Relaxed structures: Pm-3m TiIr3(111) on P21/c MoO2(10-1)

2 cells of TiIr3(111) on 2 of MoO2(10-1), with [10-1] along [101]; the film is strained by +3.4% and +2.5% in the plane and −1.1% along its normal. The learned potential PET-MAD placed the film on the substrate, for up to three pairs of terminations. DFT then relaxed up to 6 Å on each side of the interface, with the rest of the substrate held and the rest of the film rigid, and the same atoms of each slab alone.

The interface (36 Ir, 20 Mo, 40 O and 12 Ti atoms), relaxed in r2SCAN+rVV10:
108
Lattice="0 5.5687 0 -9.7303 0 0 0 0 38.4" pbc="T T F"
O -7.228 3.88 7.021
O -2.363 3.88 7.021
O -6.726 1.195 7.319
O -1.861 1.195 7.319
Mo -7.285 5.237 8.34
Mo -2.42 5.237 8.34
Mo -7.229 2.646 8.486
Mo -2.364 2.646 8.486
O -8.385 1.166 9.212
O -3.52 1.166 9.212
O -8.429 3.983 9.376
O -3.564 3.983 9.376
O -5.944 5.324 9.637
O -1.079 5.324 9.637
O -5.864 2.633 9.762
O -0.999 2.633 9.762
Mo -9.72 1.041 10.747
Mo -4.855 1.041 10.747
Mo -4.906 4.136 10.868
Mo -0.041 4.136 10.868
O -8.761 2.561 11.726
O -3.896 2.561 11.726
O -8.648 5.424 11.886
O -3.783 5.424 11.886
O -6.242 1.197 12.065
O -1.377 1.197 12.065
O -6.33 4.048 12.223
O -1.464 4.048 12.223
Mo -7.336 2.472 13.126
Mo -2.471 2.472 13.126
Mo -7.26 0.005 13.289
Mo -2.395 0.005 13.289
O -8.319 3.994 14.111
O -3.453 3.991 14.112
O -8.431 1.283 14.248
O -3.57 1.281 14.236
O -5.978 2.639 14.552
O -1.116 2.634 14.559
O -5.861 5.474 14.674
O -1.005 5.487 14.682
Mo -4.79 3.927 15.546
Mo -9.664 3.929 15.561
Mo -4.883 1.426 15.708
Mo -0.022 1.428 15.723
O -8.709 5.436 16.42
O -3.846 5.449 16.413
O -8.475 2.696 16.509
O -3.609 2.673 16.503
O -6.221 1.319 17.142
O -6.119 4.054 17.107
O -1.247 4.059 17.099
O -1.358 1.33 17.184
Mo -7.188 2.797 18.207
Mo -2.35 2.832 18.214
Mo -7.205 5.378 18.159
Mo -2.353 5.369 18.163
O -8.494 1.287 18.544
O -3.824 4.1 18.534
O -3.667 1.294 18.631
O -8.662 4.08 18.645
Ir -6.294 2.601 20.438
Ir -1.399 2.635 20.449
Ir -6.298 5.445 20.381
Ir -1.417 5.431 20.389
Ir -8.773 1.259 20.534
Ti -3.914 1.263 20.486
Ir -3.92 4.041 20.547
Ti -8.812 4.053 20.527
Ir -2.244 1.24 22.639
Ir -7.104 4.038 22.619
Ti -2.243 4.03 22.61
Ti -7.122 1.243 22.657
Ir -9.506 2.64 22.686
Ir -4.65 2.643 22.673
Ir -9.514 5.429 22.678
Ir -4.659 5.434 22.669
Ir -5.509 1.253 24.845
Ir -3.047 2.64 24.831
Ir -7.908 2.65 24.836
Ir -0.648 4.034 24.846
Ir -7.908 5.423 24.833
Ir -3.049 5.427 24.832
Ti -0.64 1.249 24.867
Ti -5.496 4.039 24.86
Ir -8.759 1.25 27.024
Ti -3.893 1.25 27.024
Ir -6.326 2.642 27.024
Ir -1.461 2.642 27.024
Ti -8.759 4.034 27.024
Ir -3.893 4.034 27.024
Ir -6.326 5.426 27.024
Ir -1.461 5.426 27.024
Ir -2.278 1.248 29.227
Ir -9.576 2.64 29.229
Ir -4.712 2.638 29.227
Ir -7.143 4.033 29.227
Ir -9.577 5.423 29.227
Ir -4.711 5.424 29.229
Ti -7.134 1.25 29.281
Ti -2.268 4.035 29.281
Ti -0.664 1.247 31.265
Ti -5.529 4.031 31.265
Ir -5.571 1.246 31.356
Ir -7.944 2.609 31.352
Ir -3.081 2.664 31.353
Ir -0.705 4.03 31.356
Ir -7.946 5.448 31.353
Ir -3.079 5.393 31.352

The strained slab of Pm-3m TiIr3(111) alone (36 Ir and 12 Ti atoms), relaxed in r2SCAN+rVV10:
48
Lattice="0 5.5687 0 -9.7303 0 0 0 0 24" pbc="T T F"
Ir -8.664 1.242 6.609
Ir -6.287 2.602 6.609
Ir -1.422 2.667 6.609
Ir -3.799 4.027 6.609
Ir -1.422 5.386 6.609
Ir -6.287 5.452 6.609
Ti -3.831 1.243 6.654
Ti -8.696 4.027 6.654
Ti -7.093 1.243 8.698
Ir -2.248 1.242 8.711
Ir -9.514 2.647 8.71
Ir -4.649 2.623 8.71
Ir -7.114 4.027 8.711
Ti -2.228 4.027 8.698
Ir -9.514 5.407 8.71
Ir -4.649 5.431 8.71
Ir -5.473 1.243 10.904
Ti -0.616 1.243 10.941
Ir -7.917 2.639 10.906
Ir -3.051 2.631 10.906
Ti -5.481 4.027 10.941
Ir -0.608 4.027 10.904
Ir -7.916 5.415 10.906
Ir -3.051 5.423 10.906
Ir -8.735 1.243 13.091
Ti -3.87 1.243 13.091
Ir -6.302 2.635 13.091
Ir -1.437 2.635 13.091
Ti -8.735 4.027 13.091
Ir -3.87 4.027 13.091
Ir -6.302 5.42 13.091
Ir -1.437 5.42 13.091
Ti -7.11 1.244 15.347
Ir -2.254 1.242 15.293
Ir -9.552 2.633 15.295
Ir -4.688 2.632 15.294
Ir -7.119 4.026 15.293
Ti -2.245 4.028 15.347
Ir -9.553 5.416 15.294
Ir -4.687 5.418 15.295
Ti -0.64 1.24 17.331
Ti -5.505 4.024 17.331
Ir -5.547 1.24 17.422
Ir -7.92 2.603 17.418
Ir -3.057 2.657 17.419
Ir -0.682 4.024 17.422
Ir -7.922 5.442 17.419
Ir -3.055 5.387 17.418
